Relaxed point defects in CuIn3Se5 (Fdd2)

Each is one defect in a periodic cell, named by the atoms that it adds and removes. Nearby atoms may have rearranged, and its site needn't be the most stable one. Unless it was free, the lattice is the bulk crystal's, which may come from another functional.

In in place of one Se atom (Cu12In37Se59, charge +1), relaxed in r2SCAN:
108
Lattice="0 0 -11.6696 0 12.3219 -5.8348 20.5112 0 -5.8348" pbc="T T T"
Se 18.426 12.163 -21.778
In 14.459 10.283 -20.46
Se 20.343 10.219 -19.072
Se 16.59 10.34 -19.011
Se 16.274 5.992 -18.938
Se 8.151 10.447 -18.86
Se 12.321 10.103 -18.844
Cu 16.414 3.99 -17.493
In 8.11 8.156 -17.521
In 16.302 8.233 -17.548
In 4.212 12.247 -17.516
Cu 16.407 12.187 -17.5
In 20.483 12.306 -17.454
Se 10.11 4.095 -16.16
Se 10.394 8.255 -16.163
Se 10.104 12.307 -16.167
Se 18.341 4.281 -16.07
Se 14.174 8.297 -16.083
Se 6.347 12.225 -16.079
Se 14.492 3.941 -15.996
Se 2.175 8.078 -15.989
Se 6.031 8.396 -15.965
Se 14.484 12.151 -16.008
Se 18.427 8.036 -15.931
In 18.29 2.15 -14.656
Cu 14.3 1.932 -14.557
In 6.033 6.13 -14.623
In 10.259 6.175 -14.592
In 14.479 6.195 -14.623
Cu 14.327 10.141 -14.557
In 2.106 10.21 -14.571
In 18.366 10.336 -14.643
In 10.246 2.07 -14.45
In 10.267 10.285 -14.456
Cu 6.223 10.376 -14.546
Se 20.445 6.202 -13.27
Se 0.159 6.022 -13.19
Se 16.612 6.239 -13.168
Se 8.05 1.886 -13.075
Se 16.245 1.885 -13.091
Se 4.155 2.159 -13.108
Se 12.417 2.249 -13.072
Se 3.896 6.061 -13.119
Se 8.092 10.11 -13.062
Se 16.283 10.096 -13.103
Se 4.242 10.432 -13.112
Se 12.441 10.468 -13.081
Se 12.333 6.01 -13.019
Se 8.162 6.345 -13.019
Cu 4.427 4.137 -11.827
In 20.45 12.296 -11.751
In 12.399 0.072 -11.697
In 8.124 4.062 -11.705
In 16.282 4.137 -11.713
In 20.476 4.144 -11.704
In 4.192 8.203 -11.668
In 12.417 8.3 -11.698
In 8.117 12.27 -11.67
In 0.005 3.817 -11.611
In 0.022 8.117 -11.64
Cu 16.464 8.093 -11.648
In 20.5 8.195 -11.549
Se 10.385 4.137 -10.329
Se 6.351 8.156 -10.258
Se 10.121 8.202 -10.34
Se 2.178 12.156 -10.282
Se 18.318 0.17 -10.23
Se 14.159 4.191 -10.248
Se 14.507 8.045 -10.182
Se 18.341 8.372 -10.153
Se 2.039 0.195 -10.142
Se 18.425 3.937 -10.116
Se 6.036 4.299 -10.106
Se 2.095 8.32 -10.059
In 2.329 3.439 -9.944
In 6.103 2.003 -8.788
In 10.256 2.057 -8.756
In 14.454 2.078 -8.801
In 6.026 10.26 -8.801
In 2.345 5.998 -8.694
Cu 14.327 6.042 -8.733
In 18.4 6.206 -8.75
Cu 6.21 6.34 -8.701
In 10.249 10.265 -8.749
In 10.29 6.185 -8.63
Se 20.213 1.927 -7.628
Se 0.112 2.077 -7.488
Se 3.854 2.069 -7.465
Se 0.147 10.207 -7.44
Se 3.882 10.202 -7.35
Se 16.57 2.122 -7.327
Se 8.113 5.999 -7.254
Se 12.321 1.899 -7.179
Se 8.171 2.245 -7.162
Se 12.453 6.354 -7.242
Se 4.37 6.437 -7.113
In 16.273 0.009 -5.875
Cu 4.038 0.133 -5.928
In 4.208 4.149 -5.871
In 12.407 4.187 -5.855
Cu 4.066 8.434 -5.751
Se 10.386 0.036 -4.477
Se 14.155 0.076 -4.401
Se 5.964 0.191 -4.379
Se 6.311 3.998 -4.386
Se 2.058 4.269 -4.288
In 2.046 1.962 -3.009
Cu 6.168 2.136 -2.89

In in place of one Se atom (Cu12In37Se59, charge +3), relaxed in r2SCAN:
108
Lattice="0 0 -11.6696 0 12.3219 -5.8348 20.5112 0 -5.8348" pbc="T T T"
Se 18.421 12.091 -21.782
In 14.435 10.29 -20.411
Se 20.359 10.327 -19.107
Se 16.598 10.291 -19.003
Se 16.319 5.879 -18.795
Se 12.316 10.078 -18.825
Se 8.2 10.491 -18.826
In 8.163 8.189 -17.543
In 16.3 8.192 -17.548
Cu 16.397 3.781 -17.411
Cu 16.41 12.097 -17.435
In 20.478 12.32 -17.344
In 20.508 3.726 -17.044
Se 10.114 4.092 -16.18
Se 10.423 8.246 -16.161
Se 10.095 12.307 -16.16
Se 18.553 7.949 -16.116
Se 2.184 8.231 -16.089
Se 14.189 8.272 -16.074
Se 14.464 3.898 -15.973
Se 18.272 4.233 -15.956
Se 6.059 8.456 -15.992
Se 14.466 12.101 -15.982
Se 6.338 12.314 -16.048
In 6.152 6.202 -14.696
In 18.39 10.209 -14.708
Cu 14.245 1.837 -14.621
In 18.308 2.017 -14.578
In 10.265 6.16 -14.604
In 14.441 6.17 -14.621
In 2.128 10.41 -14.551
Cu 6.238 10.456 -14.552
In 10.254 2.062 -14.474
Cu 14.318 10.084 -14.52
In 10.263 10.281 -14.462
In 1.585 6.533 -14.061
Se 20.299 6.2 -13.266
Se 16.188 1.696 -13.149
Se 8.078 1.89 -13.084
Se 12.429 2.212 -13.087
Se 4.249 2.252 -13.107
Se 16.568 6.139 -13.117
Se 16.318 9.956 -13.132
Se 8.088 10.1 -13.069
Se 12.435 10.444 -13.067
Se 4.265 10.505 -13.1
Se 12.326 5.97 -13.007
Se 4.054 6.144 -13.039
Se 8.183 6.355 -13.008
In 0.111 8.051 -11.943
In 16.146 3.917 -11.837
In 4.234 0.023 -11.684
In 12.38 0.053 -11.682
In 8.127 4.049 -11.689
In 20.313 4.143 -11.667
In 12.36 8.266 -11.715
In 16.277 12.214 -11.741
In 8.124 12.27 -11.687
In 20.464 12.254 -11.708
Cu 4.142 4.16 -11.625
Cu 16.49 8 -11.56
In 20.384 8.226 -11.601
In 4.238 8.361 -11.584
Se 10.399 4.127 -10.331
Se 10.102 8.191 -10.322
Se 14.139 12.315 -10.3
Se 2.038 0.271 -10.153
Se 14.143 4.133 -10.229
Se 14.458 8.054 -10.16
Se 6.37 8.178 -10.19
Se 2.171 12.217 -10.171
Se 18.303 0.133 -10.139
Se 18.248 3.936 -10.11
Se 2.259 4.036 -10.147
Se 6.043 4.315 -10.138
Se 2.022 8.441 -10.133
Se 18.373 8.53 -10.038
In 17.25 6.285 -9.492
In 14.438 2.012 -8.762
In 10.265 10.279 -8.761
In 6.039 2.083 -8.726
In 10.24 2.057 -8.747
Cu 14.488 5.993 -8.748
In 2.117 6.212 -8.735
Cu 6.22 6.306 -8.697
In 6.077 10.302 -8.741
In 10.285 6.159 -8.629
Se 0.17 10.214 -7.464
Se 0.09 2.062 -7.372
Se 20.295 2.094 -7.398
Se 16.595 2.024 -7.332
Se 3.864 2.051 -7.295
Se 12.497 6.304 -7.302
Se 3.905 10.244 -7.314
Se 12.312 1.865 -7.162
Se 8.102 6.009 -7.231
Se 4.237 6.384 -7.25
Se 8.173 2.253 -7.147
In 4.214 4.164 -5.863
In 12.403 4.168 -5.876
Cu 4.221 8.374 -5.869
Cu 4.059 0.162 -5.824
Se 10.405 0.031 -4.499
Se 6.294 4.032 -4.377
Se 6.007 0.182 -4.347
Se 1.927 4.35 -4.199
In 2.108 1.992 -2.86
Cu 6.216 2.143 -2.901

In in place of one Se atom (Cu12In37Se59, charge -1), relaxed in r2SCAN:
108
Lattice="0 0 -11.6696 0 12.3219 -5.8348 20.5112 0 -5.8348" pbc="T T T"
Se 18.402 12.161 -21.763
In 14.486 10.295 -20.473
Se 20.325 10.422 -19.076
Se 16.419 6.012 -19.036
Se 16.591 10.358 -19.001
Se 12.33 10.123 -18.858
Se 8.157 10.409 -18.824
In 16.4 8.194 -17.583
Cu 16.528 4.065 -17.509
In 8.071 8.113 -17.507
Cu 16.472 12.23 -17.508
In 4.206 12.302 -17.493
Se 10.136 4.093 -16.192
Se 18.516 4.304 -16.151
Se 10.365 8.23 -16.173
Se 14.216 8.298 -16.165
Se 10.117 12.32 -16.186
Se 14.556 3.95 -16.057
Se 14.502 12.184 -16.051
Se 18.539 8.083 -16.019
Se 5.977 8.365 -15.967
Se 6.34 12.245 -16.042
Se 2.057 8.028 -15.926
In 18.403 2.195 -14.715
In 14.461 6.204 -14.69
In 18.378 10.321 -14.685
Cu 14.343 1.928 -14.62
In 5.955 6.126 -14.579
In 10.222 6.156 -14.594
Cu 14.323 10.151 -14.64
Cu 6.174 10.367 -14.552
In 10.257 2.063 -14.484
In 2.071 10.235 -14.531
In 10.246 10.282 -14.486
In 0.649 6.082 -13.633
Se 16.299 1.885 -13.181
Se 16.569 6.244 -13.226
Se 20.364 6.186 -13.247
Se 16.256 10.126 -13.177
Se 8.076 1.885 -13.107
Se 4.201 2.211 -13.063
Se 12.449 2.252 -13.14
Se 12.323 6.021 -13.054
Se 3.813 6.079 -13.061
Se 8.078 10.09 -13.091
Se 4.227 10.385 -13.072
Se 12.439 10.448 -13.143
Se 8.134 6.313 -13.014
In 16.251 4.121 -11.792
In 0.197 8.167 -11.807
In 12.413 0.102 -11.722
In 8.111 4.026 -11.674
In 0.306 4.115 -11.684
In 20.404 4.098 -11.695
Cu 16.368 8.108 -11.749
In 12.399 8.304 -11.714
In 8.089 12.239 -11.671
In 20.491 12.223 -11.656
In 20.478 0.072 -11.561
Cu 3.994 4.183 -11.577
In 4.141 8.21 -11.574
In 20.404 8.228 -11.573
Se 10.401 4.122 -10.329
Se 14.153 4.191 -10.272
Se 10.11 8.193 -10.334
Se 18.217 8.489 -10.286
Se 18.321 0.224 -10.153
Se 18.32 3.916 -10.19
Se 6.015 4.265 -10.164
Se 6.343 8.118 -10.222
Se 14.484 8.054 -10.202
Se 2.154 12.131 -10.192
Se 2.065 0.149 -10.087
Se 2.263 3.835 -9.951
Se 2.129 8.471 -9.913
In 18.601 6.294 -8.918
In 6.029 2.035 -8.757
In 14.492 2.093 -8.81
In 2.152 6.107 -8.766
In 10.255 2.051 -8.741
Cu 14.411 6.035 -8.744
Cu 6.167 6.254 -8.709
In 6.011 10.204 -8.739
In 10.24 10.256 -8.737
In 10.288 6.166 -8.626
Se 20.354 1.938 -7.382
Se 0.152 2.068 -7.447
Se 0.156 10.208 -7.45
Se 3.932 1.937 -7.261
Se 16.588 2.157 -7.319
Se 8.09 5.974 -7.263
Se 12.486 6.341 -7.284
Se 12.343 1.894 -7.192
Se 8.174 2.212 -7.158
Se 4.234 6.315 -7.192
Se 3.897 10.175 -7.245
In 16.31 0.017 -5.908
In 12.449 4.185 -5.876
Cu 4.066 0.053 -5.798
In 4.165 4.075 -5.831
Cu 4.008 8.288 -5.746
Se 10.379 0.005 -4.492
Se 14.165 0.059 -4.453
Se 6.284 4.021 -4.355
Se 5.999 0.126 -4.3
Se 1.985 4.229 -4.231
In 2.084 1.909 -2.892
Cu 6.144 2.13 -2.876

In in place of one Se atom (Cu12In37Se59, charge -3), relaxed in r2SCAN:
108
Lattice="0 0 -11.6696 0 12.3219 -5.8348 20.5112 0 -5.8348" pbc="T T T"
Se 18.403 12.143 -21.746
In 14.509 10.299 -20.453
Se 16.37 6.03 -19.015
Se 20.339 10.349 -19.034
Se 16.599 10.351 -18.965
Se 12.345 10.121 -18.863
Se 8.168 10.41 -18.874
Cu 16.487 4.069 -17.533
In 8.076 8.128 -17.524
In 16.37 8.19 -17.541
Cu 16.466 12.233 -17.481
In 4.197 12.294 -17.514
Se 10.127 4.099 -16.191
Se 10.375 8.233 -16.181
Se 10.12 12.305 -16.193
Se 18.388 4.267 -16.066
Se 14.181 8.288 -16.133
Se 6.339 12.221 -16.074
Se 14.54 3.949 -16.05
Se 2.135 8.117 -16.029
Se 5.993 8.362 -15.991
Se 14.494 12.17 -16.028
Se 18.448 8.089 -15.925
In 18.358 2.159 -14.662
In 14.508 6.196 -14.665
Cu 14.326 1.948 -14.606
In 5.973 6.118 -14.553
In 10.285 6.159 -14.57
Cu 14.319 10.142 -14.614
In 18.345 10.337 -14.65
Cu 6.164 10.355 -14.563
In 10.239 2.067 -14.488
In 2.058 10.238 -14.526
In 10.239 10.266 -14.493
In 0.866 6.073 -13.773
Se 16.607 6.243 -13.19
Se 20.394 6.185 -13.224
Se 8.072 1.879 -13.094
Se 16.255 1.882 -13.123
Se 4.202 2.213 -13.073
Se 12.428 2.244 -13.128
Se 3.76 6.067 -13.111
Se 8.07 10.1 -13.098
Se 16.235 10.146 -13.125
Se 4.221 10.372 -13.073
Se 12.424 10.446 -13.131
Se 12.396 6.007 -13.027
Se 8.189 6.321 -13.022
In 0.065 7.937 -11.805
In 12.415 0.089 -11.716
In 8.114 4.05 -11.698
In 16.294 4.128 -11.743
In 20.417 4.085 -11.688
In 0.156 4.344 -11.663
Cu 16.383 8.108 -11.722
In 12.415 8.295 -11.711
In 8.089 12.268 -11.701
In 20.485 12.271 -11.663
In 20.477 0.018 -11.557
Cu 3.958 4.192 -11.588
In 4.082 8.18 -11.594
In 20.415 8.237 -11.555
Se 10.117 8.19 -10.353
Se 10.402 4.134 -10.346
Se 14.163 4.186 -10.263
Se 6.31 8.116 -10.262
Se 18.234 8.459 -10.252
Se 6.003 4.269 -10.205
Se 14.491 8.061 -10.184
Se 2.162 12.133 -10.19
Se 2.064 0.158 -10.089
Se 18.325 0.227 -10.137
Se 18.36 3.963 -10.143
Se 2.198 3.856 -9.983
Se 2.071 8.441 -9.939
In 6.035 2.028 -8.813
In 10.274 2.056 -8.766
In 14.5 2.09 -8.8
In 2.173 6.101 -8.77
In 6.018 10.219 -8.791
In 10.26 10.265 -8.769
Cu 14.389 6.04 -8.746
Cu 6.181 6.252 -8.739
In 18.685 6.326 -8.739
In 10.277 6.167 -8.636
Se 0.12 2.035 -7.429
Se 0.124 10.227 -7.436
Se 3.944 1.902 -7.321
Se 20.37 2.013 -7.335
Se 16.601 2.152 -7.319
Se 8.085 5.974 -7.273
Se 12.473 6.332 -7.286
Se 3.907 10.194 -7.306
Se 12.354 1.896 -7.193
Se 8.177 2.224 -7.208
Se 4.263 6.3 -7.212
In 16.313 0.036 -5.874
In 4.217 4.027 -5.889
In 12.431 4.184 -5.865
Cu 4.076 0.05 -5.806
Cu 4.065 8.312 -5.815
Se 10.38 0.033 -4.514
Se 14.165 0.066 -4.424
Se 6.316 4.018 -4.384
Se 6.015 0.157 -4.322
Se 2.057 4.169 -4.315
In 2.066 1.913 -2.883
Cu 6.156 2.157 -2.874

In in place of one Se atom (Cu12In37Se59, charge +2, atomic moments summing to 0.6 μB), relaxed in r2SCAN:
108
Lattice="0 0 -11.6696 0 12.3219 -5.8348 20.5112 0 -5.8348" pbc="T T T"
Se 18.435 12.167 -21.784
In 14.422 10.312 -20.42
Se 20.319 10.413 -19.129
Se 16.585 10.323 -19.018
Se 16.312 5.936 -18.817
Se 12.306 10.088 -18.822
Se 8.17 10.46 -18.808
In 8.117 8.157 -17.522
In 16.313 8.239 -17.533
Cu 16.462 12.159 -17.482
In 4.22 12.317 -17.494
Cu 16.468 3.848 -17.42
Se 10.138 4.089 -16.177
Se 18.455 4.343 -16.159
Se 10.391 8.238 -16.158
Se 10.104 12.313 -16.158
Se 18.529 8.028 -16.06
Se 14.184 8.295 -16.075
Se 14.514 3.923 -15.988
Se 6.006 8.408 -15.977
Se 14.504 12.142 -16.022
Se 6.347 12.265 -16.046
Se 2.104 8.029 -15.903
In 18.421 2.188 -14.732
In 6.082 6.162 -14.66
In 18.402 10.271 -14.661
Cu 14.301 1.869 -14.604
In 10.245 6.156 -14.592
In 14.455 6.19 -14.625
In 10.271 2.059 -14.469
Cu 14.326 10.132 -14.547
In 2.105 10.306 -14.545
In 10.251 10.281 -14.463
Cu 6.222 10.408 -14.543
In 1.37 6.204 -13.736
Se 20.314 6.2 -13.254
Se 16.311 1.769 -13.227
Se 8.086 1.882 -13.094
Se 4.233 2.218 -13.088
Se 12.455 2.22 -13.095
Se 16.577 6.176 -13.122
Se 16.303 10.017 -13.123
Se 8.085 10.085 -13.062
Se 4.248 10.458 -13.094
Se 12.433 10.458 -13.088
Se 12.323 5.988 -13.013
Se 4.003 6.097 -12.979
Se 8.158 6.327 -13.003
In 0.097 8.198 -11.88
In 16.195 3.941 -11.845
In 0.128 4.144 -11.784
In 12.391 0.066 -11.683
In 8.113 4.027 -11.675
In 20.361 4.146 -11.664
In 12.354 8.286 -11.719
In 8.103 12.246 -11.661
In 16.292 12.265 -11.722
In 20.5 12.289 -11.69
Cu 4.05 4.115 -11.552
Cu 16.486 8.045 -11.576
In 20.427 8.198 -11.564
In 4.205 8.326 -11.567
In 20.472 0.056 -11.54
Se 10.395 4.117 -10.322
Se 14.17 4.148 -10.254
Se 10.096 8.189 -10.318
Se 14.451 8.081 -10.174
Se 6.354 8.159 -10.183
Se 2.167 12.14 -10.213
Se 2.058 0.205 -10.104
Se 18.314 0.174 -10.139
Se 2.142 3.927 -10.136
Se 18.28 3.979 -10.102
Se 6.03 4.278 -10.133
Se 2.042 8.425 -10.053
Se 18.367 8.575 -10.064
In 17.285 6.33 -9.499
In 14.457 2.037 -8.771
Cu 14.483 6.014 -8.769
In 2.121 6.117 -8.772
In 6.049 2.043 -8.738
In 10.242 2.054 -8.728
Cu 6.197 6.278 -8.696
In 6.027 10.255 -8.711
In 10.236 10.267 -8.739
In 10.277 6.153 -8.625
Se 20.326 1.994 -7.486
Se 0.127 2.102 -7.397
Se 0.174 10.206 -7.413
Se 3.881 2.01 -7.313
Se 16.598 2.063 -7.33
Se 12.499 6.305 -7.316
Se 12.33 1.879 -7.164
Se 8.092 5.991 -7.234
Se 4.214 6.349 -7.235
Se 3.877 10.189 -7.247
Se 8.169 2.225 -7.135
In 4.207 4.119 -5.87
In 12.432 4.18 -5.867
Cu 4.063 0.134 -5.833
Cu 4.09 8.3 -5.779
Se 10.392 0.013 -4.485
Se 14.142 0.029 -4.459
Se 6.289 4.016 -4.371
Se 5.986 0.148 -4.318
Se 1.976 4.261 -4.227
In 2.125 1.909 -2.902
Cu 6.196 2.13 -2.889

In in place of one Cu atom (Cu11In37Se60, charge +2), loosely relaxed in r2SCAN:
108
Lattice="0 0 -11.6696 0 12.3219 -5.8348 20.5112 0 -5.8348" pbc="T T T"
Se 18.41 12.163 -21.755
In 14.48 10.297 -20.453
Se 20.331 10.266 -19.092
Se 16.6 10.357 -18.981
Se 16.264 6 -18.926
Se 12.349 10.104 -18.834
Se 8.198 10.422 -18.845
Cu 16.435 4 -17.482
In 8.157 8.117 -17.525
In 16.274 8.242 -17.544
In 20.47 8.186 -17.499
Cu 16.415 12.208 -17.467
In 4.199 12.271 -17.539
In 20.475 4.127 -17.378
Se 10.12 4.091 -16.174
Se 10.433 8.227 -16.184
Se 10.116 12.308 -16.177
Se 2.162 8.019 -16.056
Se 14.161 8.299 -16.067
Se 6.342 12.212 -16.102
Se 14.498 3.945 -16.001
Se 18.315 4.319 -15.996
Se 6.021 8.349 -16.049
Se 14.482 12.16 -15.992
Se 18.412 8.055 -15.921
In 2.031 10.177 -14.695
Cu 14.313 1.943 -14.551
In 18.311 2.141 -14.634
In 6.091 6.138 -14.613
In 10.299 6.158 -14.595
In 14.484 6.189 -14.621
Cu 14.308 10.15 -14.553
Cu 6.278 10.331 -14.629
In 18.323 10.341 -14.608
In 10.284 2.076 -14.464
In 10.295 10.264 -14.499
Se 0.144 6.141 -13.26
Se 20.332 6.172 -13.278
Se 3.914 6.05 -13.209
Se 4.245 10.247 -13.221
Se 8.093 1.885 -13.09
Se 16.255 1.888 -13.08
Se 4.246 2.201 -13.089
Se 12.435 2.264 -13.066
Se 16.605 6.248 -13.147
Se 8.104 10.07 -13.104
Se 16.248 10.098 -13.08
Se 12.427 10.475 -13.073
Se 12.352 6.003 -13.005
Se 8.202 6.349 -13.023
In 8.241 12.245 -11.763
In 12.415 0.083 -11.703
In 8.148 4.059 -11.709
In 16.271 4.14 -11.705
In 20.447 4.108 -11.686
Cu 4.058 4.215 -11.671
In 12.421 8.298 -11.699
In 20.357 0.02 -11.63
In 4.181 8.043 -11.627
Cu 16.433 8.099 -11.634
In 20.47 8.206 -11.583
Se 10.419 4.138 -10.35
Se 6.367 8.109 -10.279
Se 10.121 8.196 -10.34
Se 2.17 3.938 -10.196
Se 14.158 4.193 -10.229
Se 6.021 4.273 -10.207
Se 14.495 8.052 -10.16
Se 18.331 8.415 -10.169
Se 2.062 0.166 -10.111
Se 18.293 0.211 -10.139
Se 18.412 3.948 -10.087
Se 2.06 8.38 -10.095
Se 2.034 12.168 -10.116
In 6.167 2.033 -8.868
In 10.309 2.063 -8.777
In 14.482 2.085 -8.784
In 2.105 6.077 -8.769
In 18.348 6.247 -8.78
Cu 6.22 6.254 -8.755
In 10.297 10.252 -8.755
Cu 14.314 6.045 -8.717
In 6.076 10.123 -8.711
In 10.286 6.166 -8.642
Se 0.128 2.042 -7.442
Se 3.938 2.09 -7.416
Se 20.327 2.085 -7.415
Se 3.894 10.182 -7.358
Se 0.122 10.259 -7.425
Se 16.604 2.136 -7.313
Se 8.093 5.975 -7.274
Se 4.244 6.336 -7.301
Se 12.345 1.893 -7.171
Se 8.203 2.236 -7.189
Se 12.434 6.364 -7.236
In 16.269 0.025 -5.871
In 12.419 4.189 -5.863
In 4.093 0.039 -5.849
In 20.459 0.001 -5.839
In 4.217 4.191 -5.815
Cu 4.052 8.317 -5.849
Se 10.435 0.025 -4.485
Se 14.161 0.088 -4.391
Se 6.358 4.021 -4.42
Se 6.17 0.146 -4.26
Se 2.049 4.285 -4.287
In 2.107 2.08 -2.864
Cu 6.201 2.213 -2.865

One Cu vacancy (Cu23In72Se120, charge -1), relaxed in r2SCAN:
215
Lattice="0 -16.4292 0 0 -4.1073 17.5045 -20.5112 0 -5.8348" pbc="T T T"
In -20.502 -0.007 -5.829
In -20.508 -12.325 -5.724
Se -18.436 -16.284 -4.257
Se -18.344 -12.524 -4.336
Se -18.433 -8.066 -4.263
Se -18.349 -4.306 -4.343
In -14.486 -6.186 -2.952
In -14.53 -14.398 -2.927
In -10.286 -14.377 -2.91
In -18.353 -10.361 -2.938
Cu -14.323 -10.159 -2.912
In -10.265 -6.154 -2.921
In -18.336 -2.152 -2.919
Cu -14.386 -1.944 -2.877
In -10.267 -10.274 -2.808
In -10.289 -2.046 -2.79
Se -20.377 -14.403 -1.579
Se -20.368 -6.177 -1.585
Se -16.595 -6.253 -1.475
Se -16.573 -14.497 -1.441
Se -8.184 -14.531 -1.352
Se -12.439 -10.455 -1.428
Se -16.265 -10.108 -1.422
Se -8.092 -10.086 -1.424
Se -12.458 -2.224 -1.426
Se -16.298 -1.863 -1.397
Se -8.096 -1.871 -1.428
Se -12.349 -14.217 -1.348
Se -8.182 -6.315 -1.347
Se -12.34 -6.003 -1.348
In -16.297 -12.389 -0.07
In -16.277 -4.098 -0.08
In -12.463 -16.499 0.003
In -4.215 -16.397 -0.032
Cu -4.068 -12.424 0.003
In -20.492 -12.333 -0.003
In -8.115 -12.246 -0.024
In -12.413 -8.295 -0.031
In -4.213 -8.186 -0.034
Cu -16.454 -8.12 0.027
Cu -4.069 -4.209 0.003
In -20.5 -4.095 -0.005
In -8.114 -4.024 -0.023
In -20.488 -16.446 0.145
In -20.509 -8.221 0.103
In 0.002 -4.108 0.109
Se -10.126 -16.413 1.317
Se -10.406 -12.338 1.328
Se -10.119 -8.198 1.33
Se -10.404 -4.123 1.328
Se -6.346 -16.345 1.426
Se -14.181 -12.416 1.429
Se -6.341 -8.129 1.427
Se -14.176 -4.181 1.429
Se -18.33 -16.592 1.456
Se -14.555 -16.284 1.459
Se -6.014 -12.48 1.488
Se -2.179 -12.149 1.483
Se -18.344 -8.407 1.498
Se -14.498 -8.055 1.496
Se -6.014 -4.266 1.488
Se -2.18 -3.929 1.481
Se -2.083 -16.586 1.57
Se -18.428 -12.164 1.569
Se -2.078 -8.372 1.571
Se -18.421 -3.95 1.559
In -14.469 -2.039 2.85
In -18.367 -14.49 2.853
Cu -6.206 -14.484 2.937
Cu -14.316 -14.331 2.895
In -2.14 -14.297 2.905
In -14.477 -10.312 2.863
In -10.266 -10.271 2.913
In -6.044 -10.241 2.88
Cu -6.201 -6.267 2.939
In -18.358 -6.23 2.871
In -2.142 -6.079 2.894
Cu -14.314 -6.049 2.923
In -10.268 -2.044 2.908
In -6.046 -2.026 2.882
In -10.271 -14.387 3.017
In -10.263 -6.159 3.024
Se -20.363 -18.501 4.24
Se -20.375 -10.284 4.245
Se -0.14 -10.258 4.245
Se -0.146 -2.038 4.246
Se -16.596 -10.352 4.341
Se -3.921 -10.185 4.343
Se -3.922 -1.969 4.343
Se -12.439 -14.565 4.403
Se -4.255 -14.528 4.405
Se -16.271 -14.221 4.387
Se -8.098 -14.193 4.406
Se -12.433 -6.353 4.408
Se -4.246 -6.312 4.405
Se -16.267 -6.004 4.401
Se -8.089 -5.975 4.41
Se -16.58 -2.154 4.351
Se -8.181 -10.423 4.487
Se -12.342 -10.114 4.486
Se -8.184 -2.208 4.485
Se -12.333 -1.902 4.489
In -16.303 -16.455 5.773
Cu -4.076 -16.531 5.843
In -20.506 -16.424 5.813
In -8.114 -16.349 5.809
In -12.406 -12.41 5.798
In -4.212 -12.296 5.801
Cu -16.451 -12.23 5.829
Cu -4.068 -8.316 5.842
In -16.298 -8.242 5.788
In -8.111 -8.134 5.81
In -12.409 -4.188 5.797
In -4.207 -4.077 5.804
Cu -16.452 -4.016 5.855
Se -10.405 -16.445 7.166
Se -10.115 -12.303 7.164
Se -10.402 -8.23 7.167
Se -10.118 -4.092 7.165
Se -6.02 -16.588 7.327
Se -14.181 -16.511 7.252
Se -2.189 -16.249 7.315
Se -18.336 -12.505 7.317
Se -14.501 -12.17 7.316
Se -6.341 -12.237 7.264
Se -6.014 -8.371 7.326
Se -14.174 -8.295 7.255
Se -2.177 -8.033 7.317
Se -18.346 -4.299 7.328
Se -14.497 -3.954 7.328
Se -6.34 -4.022 7.26
Se -18.436 -16.277 7.399
Se -2.078 -12.483 7.402
Se -18.435 -8.06 7.402
Se -2.075 -4.268 7.407
In -18.366 -18.565 8.722
In -2.142 -18.398 8.717
In -14.479 -14.41 8.711
In -10.261 -14.374 8.746
In -6.044 -14.348 8.717
In -18.363 -10.352 8.722
Cu -14.318 -10.172 8.749
In -2.148 -10.193 8.715
In -14.482 -6.193 8.718
In -6.046 -6.13 8.718
Cu -6.2 -18.592 8.774
Cu -14.323 -18.378 8.758
Cu -6.202 -10.375 8.774
In -10.265 -6.159 8.75
In -10.265 -18.484 8.862
In -10.264 -10.27 8.862
Se -20.372 -14.393 10.077
Se -0.146 -14.352 10.078
Se -20.374 -6.18 10.078
Se -0.138 -6.144 10.078
Se -12.437 -18.668 10.24
Se -4.243 -18.638 10.238
Se -16.272 -18.33 10.241
Se -8.09 -18.301 10.245
Se -16.598 -14.468 10.185
Se -3.919 -14.292 10.177
Se -12.437 -10.452 10.239
Se -4.246 -10.422 10.237
Se -16.265 -10.111 10.236
Se -8.091 -10.082 10.247
Se -16.601 -6.251 10.188
Se -3.92 -6.077 10.179
Se -8.182 -14.532 10.324
Se -12.339 -14.227 10.318
Se -8.182 -6.319 10.324
Se -12.341 -6.01 10.323
In -4.214 -16.403 11.633
In -16.299 -12.351 11.631
In -8.113 -12.241 11.646
In -4.217 -8.186 11.634
In -16.298 -4.138 11.649
In -8.118 -4.028 11.649
In -12.41 -16.514 11.651
Cu -16.457 -16.336 11.694
Cu -4.067 -12.424 11.676
In -20.506 -12.326 11.665
In -12.416 -8.299 11.651
In 0.001 -8.213 11.66
Cu -16.456 -8.12 11.694
Cu -4.072 -4.209 11.68
In -0.001 -12.33 11.771
In -0.003 -4.104 11.771
Se -10.112 -16.416 13.001
Se -10.401 -12.337 13.003
Se -10.122 -8.188 13.006
Se -10.403 -4.123 13.001
Se -6.341 -16.344 13.096
Se -14.173 -12.395 13.089
Se -6.343 -8.129 13.097
Se -14.179 -4.183 13.108
Se -2.075 -16.588 13.233
Se -14.497 -16.269 13.159
Se -6.015 -12.479 13.16
Se -2.177 -12.137 13.153
Se -2.08 -8.374 13.238
Se -14.504 -8.05 13.168
Se -6.018 -4.264 13.161
Se -2.179 -3.927 13.154
In -6.048 -18.454 14.552
Cu -6.203 -14.483 14.609
In -2.146 -14.297 14.551
In -6.046 -10.24 14.551
Cu -6.204 -6.267 14.608
In -2.149 -6.082 14.559
Se -0.144 -18.473 15.921
Se -0.143 -10.255 15.917
Se -3.919 -18.399 16.009
Se -3.918 -10.186 16.01
Se -4.246 -14.527 16.071
Se -4.249 -6.312 16.074
